Relaxed crystal structures

Y2GeP (Cmcm), relaxed in r2SCAN:
{"group": "Cmcm", "cell": {"a": 4.158, "b": 22.266, "c": 3.972}, "sites": [["Y", "4c", 0, 0.0664, 0.25], ["Y", "4c", 0, 0.3125, 0.25], ["Ge", "4c", 0, 0.4581, 0.25], ["P", "4c", 0, 0.1879, 0.25]]}

Y2AuS (Cmcm), relaxed in r2SCAN:
{"group": "Cmcm", "cell": {"a": 3.923, "b": 22.583, "c": 4.119}, "sites": [["Y", "4c", 0, 0.0707, 0.25], ["Y", "4c", 0, 0.3142, 0.25], ["Au", "4c", 0, 0.4538, 0.25], ["S", "4c", 0, 0.1928, 0.25]]}

Y2AuP (Cmcm), relaxed in r2SCAN:
{"group": "Cmcm", "cell": {"a": 3.965, "b": 23.367, "c": 4.088}, "sites": [["Y", "4c", 0, 0.0727, 0.25], ["Y", "4c", 0, 0.3099, 0.25], ["Au", "4c", 0, 0.4553, 0.25], ["P", "4c", 0, 0.1901, 0.25]]}

Y2GaS (Cmcm), relaxed in r2SCAN:
{"group": "Cmcm", "cell": {"a": 4.127, "b": 21.876, "c": 3.984}, "sites": [["Y", "4c", 0, 0.0685, 0.25], ["Y", "4c", 0, 0.3174, 0.25], ["Ga", "4c", 0, 0.4614, 0.25], ["S", "4c", 0, 0.1925, 0.25]]}

Y2AuS (Cmcm), relaxed in PBEsol:
{"group": "Cmcm", "cell": {"a": 3.853, "b": 22.379, "c": 4.088}, "sites": [["Y", "4c", 0, 0.0716, 0.25], ["Y", "4c", 0, 0.3128, 0.25], ["Au", "4c", 0, 0.4548, 0.25], ["S", "4c", 0, 0.1925, 0.25]]}
